Relaxed point defects in InGa3Se5 (P1)

Each is one defect in a periodic cell, named by the atoms that it adds and removes. Nearby atoms may have rearranged, and its site needn't be the most stable one. Unless it was free, the lattice is the bulk crystal's, which may come from another functional.

One Se vacancy (Ga18In6Se29, charge +2), relaxed in r2SCAN+rVV10:
53
Lattice="-4.543 4.7002 8.7392 -6.5164 3.5583 -8.739 -8.8477 -8.2599 0.0003" pbc="T T T"
Se -12.1 0.386 -6.639
Ga -7.693 0.028 -5.982
Se -8.821 2.243 -5.928
Se -14.383 -4.281 -5.266
Ga -4.473 1.748 -5.022
Ga -11.009 1.807 -4.971
Se -11.036 -2.575 -4.589
Ga -7.728 3.57 -4.191
Ga -13.213 -2.993 -3.595
Se -7.65 -0.679 -3.632
Se -14.32 -0.794 -3.432
Ga -9.964 -1.053 -2.972
Ga -16.696 -1.142 -2.862
Se -11.172 0.966 -2.774
Se -4.542 0.964 -2.792
Se -14.227 2.642 -2.123
Se -7.648 2.625 -2.056
Se -9.928 -5.642 -1.995
Se -6.521 -3.607 -1.35
Se -10.935 4.689 -1.36
Ga -8.881 -3.713 -1.251
Se -13.163 -3.589 -1.312
Se -3.258 -1.741 -0.661
Ga -6.66 4.346 -0.726
Ga -13.262 4.359 -0.738
Se -16.51 -1.732 -0.582
Se -9.85 -1.687 -0.649
In -16.337 1.908 -0.203
In -9.903 2.086 -0.112
In -12.932 -0.887 0.021
In -6.203 -0.866 -0.029
In -3.592 2.009 -0.047
In -10.645 7.336 0.013
Se -6.605 3.148 1.34
Se -13.334 3.197 1.339
Se -12.186 -3.132 2.045
Se -9.999 5.097 2.016
Ga -14.431 -3.552 2.787
Se -15.608 -1.363 2.821
Se -8.998 -1.325 2.846
Ga -7.508 -3.093 3.37
Se -12.299 0.375 3.517
Se -5.635 0.418 3.466
Ga -11.252 -1.835 3.808
Se -8.964 2.212 4.108
Se -2.306 2.166 4.138
Ga -14.512 -0.049 4.536
Ga -7.852 0.109 4.522
Ga -11.154 1.822 5.093
Ga -4.528 1.818 5.116
Se -5.552 4.019 5.124
Ga -7.864 3.639 5.815
Se -11.285 -2.618 6.024

One Se vacancy (Ga18In6Se29, charge -2), relaxed in r2SCAN+rVV10:
53
Lattice="-4.543 4.7002 8.7392 -6.5164 3.5583 -8.739 -8.8477 -8.2599 0.0003" pbc="T T T"
Se -12.49 0.261 -6.328
Ga -7.747 0.025 -5.964
Se -9.011 2.135 -5.866
Se -14.426 -4.352 -5.27
Ga -11.237 1.669 -4.868
Ga -4.529 1.773 -4.936
Se -11.042 -2.524 -4.583
Ga -7.759 3.562 -4.286
Ga -10.03 -4.628 -4.139
Ga -13.511 -2.394 -3.589
Se -7.659 -0.653 -3.607
Ga -16.146 -0.836 -3.491
Ga -9.968 -1.147 -2.931
Se -4.494 0.955 -2.714
Se -11.198 0.875 -2.643
Se -14.261 2.606 -2.088
Se -7.626 2.699 -2.099
Se -9.777 -5.662 -2.047
Se -12.976 -3.697 -1.415
Se -10.902 4.678 -1.376
Se -6.485 -3.607 -1.33
Se -16.116 -1.576 -1.118
Ga -6.441 4.408 -0.866
Ga -8.819 -3.939 -0.681
Ga -13.24 4.342 -0.749
Se -9.747 -1.733 -0.638
Se -3.189 -1.75 -0.624
In -16.555 1.982 -0.234
In -12.79 -1.062 -0.096
In -9.789 2.094 -0.131
In -3.168 2.153 -0.005
In -10.143 7.316 -0.036
In -6.206 -1.081 0.227
Se -13.314 3.173 1.317
Se -6.741 3.35 1.278
Se -8.936 -5.104 1.372
Se -12.243 -3.087 2.111
Se -10.019 5.052 2.098
Ga -14.498 -3.456 2.775
Se -9.099 -1.238 2.816
Se -15.668 -1.293 2.869
Ga -8.309 -3.637 3.219
Se -5.688 0.37 3.541
Se -12.366 0.493 3.52
Ga -11.295 -1.66 3.8
Se -2.322 2.143 4.045
Se -8.98 2.185 4.187
Ga -7.932 0.012 4.526
Ga -4.469 1.814 5.095
Se -5.571 3.99 5.091
Ga -11.199 1.84 5.16
Ga -7.868 3.62 5.849
Se -11.244 -2.649 5.927

One Se vacancy (Ga18In6Se29, charge -1, atomic moments summing to 0.6 μB), loosely relaxed in r2SCAN+rVV10:
53
Lattice="-4.543 4.7002 8.7392 -6.5164 3.5583 -8.739 -8.8477 -8.2599 0.0003" pbc="T T T"
Se -12.423 0.248 -6.354
Ga -7.742 0.029 -5.949
Se -9.002 2.143 -5.861
Se -14.439 -4.328 -5.273
Ga -11.227 1.681 -4.866
Ga -4.506 1.773 -4.927
Se -11.058 -2.522 -4.586
Ga -7.798 3.569 -4.263
Ga -10.018 -4.656 -4.151
Ga -13.443 -2.61 -3.68
Se -7.669 -0.666 -3.596
Ga -16.119 -0.916 -3.44
Ga -9.976 -1.125 -2.906
Se -4.515 0.955 -2.712
Se -11.241 0.873 -2.643
Se -14.252 2.623 -2.066
Se -7.64 2.684 -2.095
Se -9.757 -5.668 -2.047
Se -13.052 -3.581 -1.457
Se -10.894 4.698 -1.37
Se -6.486 -3.615 -1.31
Se -16.143 -1.569 -1.064
Ga -6.524 4.412 -0.848
Ga -8.815 -3.931 -0.661
Ga -13.234 4.365 -0.737
Se -9.784 -1.74 -0.625
Se -3.189 -1.726 -0.619
In -16.532 1.977 -0.23
In -9.831 2.104 -0.105
In -3.167 2.213 -0.118
In -10.228 7.36 -0.09
In -12.799 -0.944 -0.031
In -6.211 -1.061 0.213
Se -13.289 3.178 1.323
Se -6.74 3.333 1.28
Se -8.964 -5.099 1.398
Se -12.261 -3.086 2.067
Se -10.028 5.116 2.093
Ga -14.504 -3.459 2.769
Se -15.671 -1.287 2.856
Se -9.037 -1.324 2.851
Ga -8.197 -3.693 3.227
Se -5.684 0.375 3.536
Se -12.351 0.478 3.523
Ga -11.278 -1.691 3.759
Se -2.323 2.154 4.041
Se -8.988 2.176 4.185
Ga -7.918 0.013 4.541
Ga -4.476 1.822 5.099
Se -5.573 4.001 5.087
Ga -11.196 1.826 5.177
Ga -7.868 3.618 5.847
Se -11.179 -2.691 5.884

One Ga vacancy (Ga17In6Se30, charge -3), loosely relaxed in r2SCAN+rVV10:
53
Lattice="-4.543 4.7002 8.7392 -6.5164 3.5583 -8.739 -8.8477 -8.2599 0.0003" pbc="T T T"
Se -12.111 0.383 -6.632
Ga -7.669 0.047 -5.911
Se -8.853 2.2 -5.867
Se -14.379 -4.306 -5.228
Ga -11.176 1.855 -4.977
Ga -4.444 1.752 -4.948
Se -11.041 -2.542 -4.582
Ga -7.75 3.566 -4.195
Ga -13.27 -2.862 -3.629
Se -14.282 -0.674 -3.638
Se -7.638 -0.698 -3.591
Ga -16.57 -1.077 -2.921
Ga -9.95 -1.048 -2.93
Se -11.196 0.962 -2.761
Se -4.484 0.952 -2.74
Se -14.337 2.732 -2.15
Se -9.874 -5.606 -2.031
Se -7.666 2.65 -2.042
Se -13.171 -3.567 -1.364
Se -10.988 4.71 -1.368
Se -6.549 -3.594 -1.318
Ga -13.366 4.285 -0.769
Ga -8.859 -3.888 -0.693
Se -9.865 -1.688 -0.652
Ga -6.653 4.368 -0.721
Se -16.466 -1.699 -0.633
Se -3.172 -1.682 -0.623
In -16.21 2.001 -0.317
In -10.031 2.125 -0.139
In -3.289 2.061 -0.097
In -10.632 7.371 -0.053
In -12.802 -0.895 0.022
In -6.083 -0.973 0.125
Se -8.915 -5.054 1.377
Se -13.213 3.201 1.38
Se -6.68 3.208 1.352
Se -9.992 5.186 2.043
Se -12.255 -3.136 2.051
Ga -14.469 -3.535 2.821
Ga -7.924 -3.392 2.75
Se -15.606 -1.324 2.86
Se -8.934 -1.265 2.913
Se -5.614 0.424 3.401
Se -12.276 0.375 3.557
Ga -11.083 -1.821 3.706
Se -8.944 2.098 4.174
Se -2.306 2.158 4.195
Ga -14.471 0.012 4.559
Ga -4.596 1.723 5.057
Ga -11.051 1.808 5.141
Se -5.597 3.966 5.122
Ga -7.951 3.506 5.781
Se -11.298 -2.635 5.945

One Ga vacancy (Ga17In6Se30, charge -2, atomic moments summing to 0.6 μB), loosely relaxed in r2SCAN+rVV10:
53
Lattice="-4.543 4.7002 8.7392 -6.5164 3.5583 -8.739 -8.8477 -8.2599 0.0003" pbc="T T T"
Se -12.108 0.386 -6.622
Ga -7.668 0.018 -5.917
Se -8.834 2.181 -5.866
Se -14.385 -4.317 -5.217
Ga -11.141 1.829 -4.957
Ga -4.449 1.744 -4.941
Se -11.05 -2.558 -4.562
Ga -7.757 3.555 -4.185
Ga -13.279 -2.87 -3.614
Se -14.273 -0.665 -3.62
Se -7.662 -0.713 -3.589
Ga -16.548 -1.12 -2.912
Ga -9.966 -1.08 -2.903
Se -11.181 0.946 -2.745
Se -4.509 0.974 -2.724
Se -14.278 2.813 -2.239
Se -9.873 -5.631 -2.017
Se -7.658 2.651 -2.029
Se -13.166 -3.569 -1.351
Se -10.982 4.704 -1.363
Se -6.592 -3.535 -1.316
In -16.36 2.267 -0.856
Ga -8.909 -3.912 -0.66
Ga -13.333 4.363 -0.731
Ga -6.647 4.37 -0.708
Se -16.469 -1.692 -0.616
Se -9.849 -1.7 -0.621
Se -3.163 -1.639 -0.617
In -9.984 2.101 -0.118
In -3.306 2.057 -0.084
In -12.774 -0.918 0.03
In -10.618 7.337 0.007
In -6.062 -0.911 0.226
Se -8.847 -5.111 1.382
Se -13.255 3.197 1.358
Se -6.672 3.195 1.356
Se -12.258 -3.155 2.063
Se -9.985 5.152 2.051
Ga -14.48 -3.545 2.832
Ga -7.914 -3.415 2.762
Se -15.609 -1.33 2.87
Se -8.923 -1.286 2.916
Se -5.649 0.377 3.458
Se -12.273 0.374 3.567
Ga -11.081 -1.812 3.67
Se -8.912 2.086 4.193
Se -2.304 2.159 4.192
Ga -14.472 -0.001 4.579
Ga -4.589 1.718 5.055
Ga -11.043 1.829 5.109
Se -5.603 3.952 5.129
Ga -7.968 3.549 5.784
Se -11.329 -2.672 5.922

One interstitial Se atom (Ga18In6Se31, charge -2), relaxed in r2SCAN+rVV10:
55
Lattice="-4.543 4.7002 8.7392 -6.5164 3.5583 -8.739 -8.8477 -8.2599 0.0003" pbc="T T T"
Se -12.783 -3.047 -7.404
Ga -13.734 -1.098 -6.39
Ga -7.71 0.132 -5.95
Se -8.968 2.244 -5.765
Se -14.576 -4.354 -4.979
Ga -4.502 1.785 -5.004
Ga -11.264 1.777 -4.936
Se -11.056 -2.49 -4.476
Ga -7.895 3.48 -3.955
Se -14.249 -0.781 -3.913
Se -7.684 -0.637 -3.623
Ga -13.27 -2.924 -3.477
Ga -16.551 -1.11 -3.046
Ga -9.99 -0.972 -2.883
Se -4.527 1.025 -2.772
Se -11.302 0.995 -2.704
Se -9.855 -5.612 -2.143
Se -14.349 2.9 -2.143
Se -7.781 2.558 -1.822
Se -6.532 -3.65 -1.353
Se -13.125 -3.693 -1.25
Se -10.99 4.891 -1.273
Ga -8.861 -3.89 -0.815
Se -16.488 -1.79 -0.771
Ga -6.633 4.316 -0.653
Ga -13.311 4.515 -0.749
Se -9.772 -1.664 -0.645
Se -3.377 -1.617 -0.627
In -3.163 1.839 -0.169
In -15.036 0.938 -0.07
In -6.42 -0.929 -0.033
In -10.224 2.279 0.032
In -12.555 -1.138 0.167
In -8.657 -7.709 0.324
Se -9.372 -4.758 1.345
Se -13.264 3.275 1.319
Se -6.715 3.275 1.481
Se -5.505 -3.028 1.932
Se -10.069 5.286 1.989
Se -12.233 -3.183 2.236
Se -8.943 -1.351 2.849
Se -15.651 -1.241 2.797
Ga -14.506 -3.428 2.893
Se -12.262 0.416 3.502
Se -5.675 0.478 3.47
Ga -11.071 -1.768 3.827
Se -9.049 2.3 4.122
Se -2.392 2.081 4.184
Ga -7.95 0.117 4.398
Ga -14.473 0.07 4.474
Ga -11.206 1.849 5.169
Ga -4.609 1.829 5.181
Se -5.605 4.06 5.204
Ga -7.927 3.654 5.824
Se -11.122 -2.602 6.037

One interstitial Se atom (Ga18In6Se31, charge -1, atomic moments summing to 0.7 μB), relaxed in r2SCAN+rVV10:
55
Lattice="-4.543 4.7002 8.7392 -6.5164 3.5583 -8.739 -8.8477 -8.2599 0.0003" pbc="T T T"
Se -12.694 -3.161 -7.436
Ga -13.654 -1.118 -6.453
Ga -7.708 0.12 -5.913
Se -8.951 2.249 -5.782
Se -14.551 -4.34 -5.017
Ga -4.507 1.778 -4.994
Ga -11.238 1.769 -4.939
Se -11.043 -2.492 -4.465
Se -14.241 -0.769 -3.971
Ga -7.89 3.527 -4.001
Se -7.682 -0.614 -3.578
Ga -13.272 -2.904 -3.503
Ga -16.551 -1.066 -3.11
Ga -9.991 -0.97 -2.872
Se -4.545 1.012 -2.764
Se -11.298 0.996 -2.708
Se -9.901 -5.583 -2.119
Se -14.357 2.845 -2.031
Se -7.781 2.643 -1.847
Se -13.159 -3.614 -1.251
Se -6.578 -3.619 -1.334
Se -10.99 4.894 -1.25
Ga -8.903 -3.873 -0.781
Se -16.502 -1.684 -0.793
Ga -13.305 4.511 -0.687
Se -9.827 -1.626 -0.602
Se -3.36 -1.613 -0.617
Ga -6.667 4.389 -0.639
In -15.013 0.842 -0.065
In -3.253 1.864 -0.149
In -6.404 -0.903 -0.013
In -10.222 2.276 -0.009
In -12.579 -1.165 0.128
In -8.616 -7.809 0.177
Se -9.314 -4.843 1.353
Se -13.27 3.26 1.361
Se -6.701 3.271 1.455
Se -5.456 -3.031 1.907
Se -10.064 5.241 2.021
Se -12.245 -3.11 2.17
Se -15.651 -1.272 2.81
Ga -14.505 -3.446 2.886
Se -8.921 -1.399 2.882
Se -12.27 0.449 3.502
Se -5.711 0.451 3.528
Ga -11.086 -1.729 3.797
Se -2.413 2.112 4.154
Se -9.029 2.238 4.169
Ga -7.971 0.038 4.474
Ga -14.475 0.056 4.478
Ga -4.608 1.822 5.199
Ga -11.216 1.868 5.184
Se -5.593 4.06 5.198
Ga -7.917 3.651 5.831
Se -11.141 -2.573 5.997

One interstitial Ga atom (Ga19In6Se30, charge +3), loosely relaxed in r2SCAN+rVV10:
55
Lattice="-4.543 4.7002 8.7392 -6.5164 3.5583 -8.739 -8.8477 -8.2599 0.0003" pbc="T T T"
In -14.173 -3.729 -7.996
Se -12.135 0.354 -6.707
Ga -7.795 0.028 -5.913
Se -8.926 2.203 -5.944
Se -14.415 -4.361 -5.161
Ga -11.14 1.677 -4.963
Ga -4.399 1.719 -4.95
Se -11.075 -2.584 -4.573
Ga -7.873 3.502 -4.191
Ga -13.25 -2.908 -3.563
Se -14.338 -0.728 -3.587
Se -7.679 -0.713 -3.595
Ga -16.649 -1.171 -2.992
Ga -9.996 -1.121 -2.912
Se -4.611 0.891 -2.774
Se -11.204 0.91 -2.742
Se -7.727 2.558 -2.067
Se -9.924 -5.698 -2.045
Se -14.237 2.564 -1.958
Se -13.215 -3.608 -1.315
Se -6.632 -3.549 -1.323
Se -11.035 4.711 -1.289
Ga -8.995 -3.933 -0.766
Se -16.515 -1.801 -0.676
Ga -6.674 4.211 -0.728
Se -9.892 -1.737 -0.62
Se -3.329 -1.696 -0.613
Ga -13.4 4.416 -0.564
In -3.438 1.955 -0.139
In -12.827 -0.913 0.034
In -9.913 1.937 -0.022
In -6.277 -0.825 0.134
Ga -10.07 6.573 0.11
Se -9.112 -5.076 1.402
Se -13.302 3.126 1.407
Se -6.731 3.103 1.367
Se -12.278 -3.204 2.009
Se -10.006 5.044 2.1
Ga -14.515 -3.585 2.767
Ga -7.816 -3.57 2.828
Se -15.629 -1.357 2.8
Se -9.006 -1.403 2.845
Se -12.345 0.354 3.487
Se -5.733 0.326 3.598
Ga -11.269 -1.843 3.665
Se -2.409 2.101 4.128
Se -9.004 2.082 4.184
Ga -14.535 -0.045 4.545
Ga -7.948 -0.064 4.586
Ga -11.233 1.767 5.099
Ga -4.612 1.827 5.14
Se -5.63 4.006 5.123
Ga -7.924 3.568 5.83
Se -11.397 -2.71 5.88
In -10.121 -1.322 7.909

One interstitial Ga atom (Ga19In6Se30, charge +1), relaxed in r2SCAN+rVV10:
55
Lattice="-4.543 4.7002 8.7392 -6.5164 3.5583 -8.739 -8.8477 -8.2599 0.0003" pbc="T T T"
Se -12.048 0.37 -6.697
Ga -7.67 0.105 -5.963
Se -8.838 2.265 -5.941
Se -14.388 -4.312 -5.26
Ga -11.06 1.781 -5.021
Ga -4.44 1.755 -5.01
Se -11.038 -2.542 -4.625
Ga -7.728 3.545 -4.18
Ga -13.258 -2.886 -3.658
Se -14.27 -0.67 -3.666
Se -7.633 -0.669 -3.64
Ga -16.574 -1.086 -2.975
Ga -9.951 -1.064 -2.992
Se -11.166 0.952 -2.827
Se -4.541 0.97 -2.786
Se -9.851 -5.606 -2.085
Se -14.273 2.661 -2.075
Se -7.8 2.675 -2.012
Se -13.192 -3.578 -1.394
Se -6.499 -3.649 -1.439
Se -10.923 4.672 -1.37
Ga -8.827 -3.906 -0.76
Ga -13.276 4.407 -0.785
Se -16.438 -1.67 -0.677
Se -9.833 -1.704 -0.698
Se -3.145 -1.642 -0.689
Ga -6.685 4.353 -0.745
In -16.568 1.966 -0.174
In -3.283 2.098 -0.149
In -5.879 -1.257 -0.045
In -12.863 -0.956 -0.026
In -10.514 7.339 -0.022
In -10.853 1.946 0.113
Ga -8.131 0.567 0.304
Se -8.836 -5.066 1.314
Se -6.614 3.21 1.349
Se -13.364 3.293 1.346
Se -12.183 -3.103 2.002
Se -9.972 5.101 2.018
Ga -7.803 -3.515 2.743
Ga -14.412 -3.498 2.777
Se -15.598 -1.325 2.801
Se -8.928 -1.297 2.795
Se -12.286 0.424 3.441
Se -5.634 0.416 3.448
Ga -11.188 -1.767 3.709
Se -2.299 2.15 4.126
Se -8.929 2.176 4.113
Ga -14.493 0.013 4.511
Ga -7.817 0.035 4.521
Ga -11.154 1.827 5.057
Ga -4.507 1.805 5.101
Se -5.52 4.027 5.108
Ga -7.845 3.667 5.746
Se -11.253 -2.599 5.915

One interstitial Ga atom (Ga19In6Se30, charge +2, atomic moments summing to 0.7 μB), relaxed in r2SCAN+rVV10:
55
Lattice="-4.543 4.7002 8.7392 -6.5164 3.5583 -8.739 -8.8477 -8.2599 0.0003" pbc="T T T"
In -14.376 -3.697 -8.159
Se -12.157 0.354 -6.688
Ga -7.799 -0.004 -5.943
Se -8.902 2.198 -5.927
Se -14.443 -4.369 -5.182
Ga -11.134 1.707 -4.989
Ga -4.452 1.702 -4.971
Se -11.097 -2.602 -4.579
Ga -7.852 3.501 -4.164
Ga -13.283 -2.928 -3.575
Se -14.344 -0.738 -3.571
Se -7.695 -0.731 -3.617
Ga -16.662 -1.139 -2.942
Ga -10.008 -1.122 -2.943
Se -11.219 0.905 -2.775
Se -4.601 0.895 -2.771
Se -14.194 2.599 -2.083
Se -9.936 -5.674 -2.002
Se -7.691 2.552 -2.039
Se -11.005 4.556 -1.372
Se -13.225 -3.594 -1.309
Se -6.604 -3.601 -1.313
Ga -8.96 -3.903 -0.741
Ga -6.687 4.244 -0.695
Ga -13.355 4.366 -0.659
Se -16.555 -1.799 -0.637
Se -9.893 -1.711 -0.649
Se -3.272 -1.728 -0.625
In -16.377 2.183 -0.447
In -9.919 1.858 -0.11
In -3.462 1.993 -0.129
Ga -10.212 6.518 0.046
In -12.829 -0.91 0.056
In -6.248 -0.904 0.05
Se -9.187 -4.943 1.449
Se -13.352 3.129 1.365
Se -6.716 3.12 1.393
Se -12.272 -3.174 2.056
Se -10.02 4.984 2.093
Ga -14.506 -3.566 2.796
Se -15.65 -1.366 2.832
Se -9.027 -1.354 2.824
Ga -7.847 -3.514 2.858
Se -12.357 0.353 3.521
Se -5.69 0.362 3.486
Ga -11.259 -1.836 3.745
Se -9.012 2.126 4.166
Se -2.379 2.108 4.156
Ga -7.908 -0.005 4.505
Ga -14.552 -0.054 4.574
Ga -11.223 1.755 5.134
Ga -4.599 1.799 5.106
Se -5.604 3.991 5.143
Ga -7.912 3.571 5.831
Se -11.308 -2.639 5.975

One interstitial In atom (Ga18In7Se30, charge +3), loosely relaxed in r2SCAN+rVV10:
55
Lattice="-4.543 4.7002 8.7392 -6.5164 3.5583 -8.739 -8.8477 -8.2599 0.0003" pbc="T T T"
Se -12.055 0.301 -6.587
Ga -7.691 -0.011 -5.956
Se -8.829 2.201 -5.905
Se -14.384 -4.326 -5.237
Ga -4.457 1.744 -5.053
Ga -10.999 1.702 -4.929
Se -8.795 5.688 -4.555
Se -11.027 -2.601 -4.539
Ga -7.725 3.521 -4.171
Ga -13.264 -2.907 -3.636
Se -14.26 -0.697 -3.566
Se -7.652 -0.695 -3.603
Ga -16.572 -1.1 -2.897
Ga -9.945 -1.128 -2.884
Se -4.581 0.851 -2.844
Se -11.166 0.898 -2.734
Se -14.255 2.574 -2.052
Se -9.757 -5.715 -1.965
Se -7.619 2.577 -2.02
Se -6.56 -3.652 -1.357
Se -13.194 -3.513 -1.316
Se -10.904 4.661 -1.289
In -3.306 2.277 -0.867
Ga -6.714 4.372 -0.763
Se -3.123 -1.761 -0.679
Ga -13.224 4.253 -0.717
Ga -8.9 -3.88 -0.575
Se -16.464 -1.699 -0.604
Se -9.848 -1.71 -0.594
In -9.98 1.972 -0.131
In -16.426 1.926 -0.022
In -10.581 7.372 0.044
In -5.765 -1.545 0.074
In -12.804 -0.791 0.139
In -5.331 1.163 0.853
Se -8.836 -5.13 1.421
Se -13.297 3.129 1.372
Se -6.862 3.271 1.43
Se -12.188 -3.194 2.032
Se -10 5.082 2.029
Ga -14.381 -3.517 2.846
Se -8.974 -1.353 2.817
Ga -7.857 -3.543 2.851
Se -15.588 -1.367 2.856
Se -12.311 0.325 3.569
Se -5.615 0.357 3.606
Ga -11.194 -1.878 3.78
Se -8.969 2.117 4.138
Ga -14.514 -0.045 4.592
Ga -7.937 -0.043 4.57
Ga -11.189 1.82 5.108
Ga -4.446 1.802 5.206
Se -5.523 3.988 5.15
Ga -7.826 3.542 5.759
Se -11.253 -2.622 6.008

One interstitial In atom (Ga18In7Se30, charge +1), relaxed in r2SCAN+rVV10:
55
Lattice="-4.543 4.7002 8.7392 -6.5164 3.5583 -8.739 -8.8477 -8.2599 0.0003" pbc="T T T"
Se -12.015 0.43 -6.66
Ga -7.644 0.011 -5.947
Se -8.789 2.215 -5.84
Se -14.327 -4.315 -5.192
Ga -4.395 1.74 -4.973
Ga -11.037 1.764 -4.943
Se -11.011 -2.555 -4.548
Se -8.758 5.686 -4.546
Ga -7.657 3.539 -4.118
Se -14.211 -0.714 -3.557
Se -7.588 -0.701 -3.616
Ga -13.198 -2.943 -3.526
Ga -16.536 -1.06 -2.923
Ga -9.895 -1.105 -2.908
Se -4.443 0.944 -2.774
Se -11.107 0.93 -2.737
Se -9.955 -5.584 -1.999
Se -14.226 2.617 -2.046
Se -7.621 2.619 -1.97
Se -6.499 -3.639 -1.373
Se -10.904 4.629 -1.357
Se -13.096 -3.695 -1.278
Ga -8.837 -3.93 -0.722
Ga -13.237 4.329 -0.707
Ga -6.603 4.39 -0.724
Se -3.237 -1.768 -0.646
Se -16.389 -1.674 -0.627
Se -9.746 -1.703 -0.613
In -16.487 2.029 -0.077
In -9.955 1.973 -0.083
In -6.237 -1.104 0.021
In -12.7 -1.012 0.031
In -10.3 7.088 0.005
In -4.641 1.655 0.319
In -1.614 0.812 0.461
Se -8.682 -5.077 1.376
Se -13.231 3.16 1.366
Se -6.767 3.326 1.447
Se -12.138 -3.218 2.102
Se -9.934 5.07 2.068
Se -15.557 -1.304 2.843
Ga -14.38 -3.459 2.864
Ga -7.722 -3.517 2.866
Se -8.928 -1.365 2.86
Se -12.24 0.363 3.503
Se -5.608 0.403 3.516
Ga -11.163 -1.835 3.8
Se -8.909 2.141 4.138
Ga -14.437 -0.004 4.578
Ga -7.837 -0.003 4.56
Ga -11.119 1.788 5.112
Ga -4.478 1.814 5.13
Se -5.516 4.007 5.176
Ga -7.844 3.595 5.808
Se -11.265 -2.619 6.025

One interstitial In atom (Ga18In7Se30, charge +2, atomic moments summing to 0.7 μB), relaxed in r2SCAN+rVV10:
55
Lattice="-4.543 4.7002 8.7392 -6.5164 3.5583 -8.739 -8.8477 -8.2599 0.0003" pbc="T T T"
Se -12.075 0.428 -6.683
Ga -7.684 -0.001 -5.907
Se -8.804 2.215 -5.868
Se -14.345 -4.329 -5.214
Ga -11.088 1.745 -4.963
Ga -4.387 1.765 -4.896
Se -11.015 -2.557 -4.586
Se -8.798 5.701 -4.56
Ga -7.694 3.557 -4.15
Ga -13.216 -2.89 -3.614
Se -14.253 -0.688 -3.567
Se -7.626 -0.701 -3.583
Ga -9.941 -1.105 -2.918
Ga -16.578 -1.048 -2.943
Se -11.133 0.938 -2.749
Se -4.544 0.908 -2.701
Se -9.995 -5.577 -1.979
Se -14.288 2.602 -2.016
Se -7.614 2.622 -2.01
Se -10.926 4.527 -1.38
Se -6.541 -3.589 -1.31
Se -13.173 -3.487 -1.307
Ga -8.87 -3.916 -0.677
Ga -13.267 4.291 -0.689
Ga -6.651 4.355 -0.701
Se -3.231 -1.778 -0.626
Se -16.418 -1.665 -0.613
Se -9.809 -1.692 -0.618
In -9.855 1.846 -0.083
In -3.791 2.234 -0.073
In -6.314 -0.917 0.047
In -16.538 2.105 -0.036
In -12.697 -0.834 0.124
In -10.193 6.721 0.056
In -1.356 0.398 0.293
Se -8.842 -5.073 1.41
Se -13.223 3.145 1.388
Se -6.519 3.145 1.365
Se -12.153 -3.151 2.096
Se -9.909 5.01 2.169
Ga -14.38 -3.518 2.844
Ga -7.782 -3.513 2.84
Se -15.573 -1.359 2.875
Se -8.948 -1.334 2.872
Se -12.264 0.366 3.548
Se -5.636 0.393 3.517
Ga -11.162 -1.821 3.823
Se -8.932 2.137 4.182
Ga -14.46 -0.007 4.583
Ga -7.838 -0.008 4.589
Ga -4.504 1.8 5.122
Ga -11.147 1.787 5.164
Se -5.529 3.999 5.183
Ga -7.848 3.589 5.825
Se -11.289 -2.607 6.044

Se in place of one Ga atom (Ga17In6Se31, charge +3), relaxed in r2SCAN+rVV10:
54
Lattice="-4.543 4.7002 8.7392 -6.5164 3.5583 -8.739 -8.8477 -8.2599 0.0003" pbc="T T T"
Se -12.183 0.311 -6.652
Ga -7.692 -0.032 -5.938
Se -8.894 2.123 -5.903
Se -14.36 -4.288 -5.226
Ga -11.15 1.732 -5.079
Ga -4.502 1.714 -4.919
Se -11.027 -2.602 -4.532
Ga -7.815 3.726 -4.421
Ga -13.243 -2.916 -3.555
Se -7.604 -0.697 -3.585
Se -14.157 -0.622 -3.546
Ga -9.843 -1.24 -2.877
Se -11.273 0.781 -2.798
Se -16.531 -1.028 -2.717
Se -4.461 1 -2.682
Se -7.45 2.811 -2.176
Se -9.505 -5.809 -2.121
Se -14.244 2.599 -2.015
In -9.926 2.642 -1.673
Se -11.009 4.913 -1.435
Se -13.095 -3.595 -1.302
Se -6.409 -3.579 -1.308
Ga -8.71 -3.98 -0.714
Ga -13.38 4.362 -0.666
Se -9.807 -1.843 -0.613
Se -3.167 -1.673 -0.594
Ga -6.544 4.52 -0.592
Se -16.26 -1.41 -0.393
In -6.196 -0.886 -0.001
In -12.702 -0.934 0.119
In -16.387 2.147 0.138
In -3.08 2.029 0.255
In -10.707 7.6 0.336
Se -13.226 3.11 1.338
Se -6.754 3.197 1.338
Se -8.875 -5.164 1.354
Se -10.026 5.163 2.035
Se -12.292 -3.174 2.124
Ga -7.926 -3.559 2.811
Ga -14.557 -3.537 2.799
Se -15.662 -1.339 2.862
Se -9.113 -1.419 2.95
Se -5.796 0.306 3.451
Se -12.265 0.391 3.492
Se -2.526 2.12 3.728
Ga -11.338 -1.853 3.868
Se -8.97 2.148 4.161
Ga -14.432 -0.049 4.523
Ga -7.955 -0.028 4.589
Ga -4.586 1.831 4.881
Se -5.639 3.978 5.099
Ga -11.145 1.769 5.163
Ga -7.932 3.596 5.849
Se -11.585 -2.563 6.2
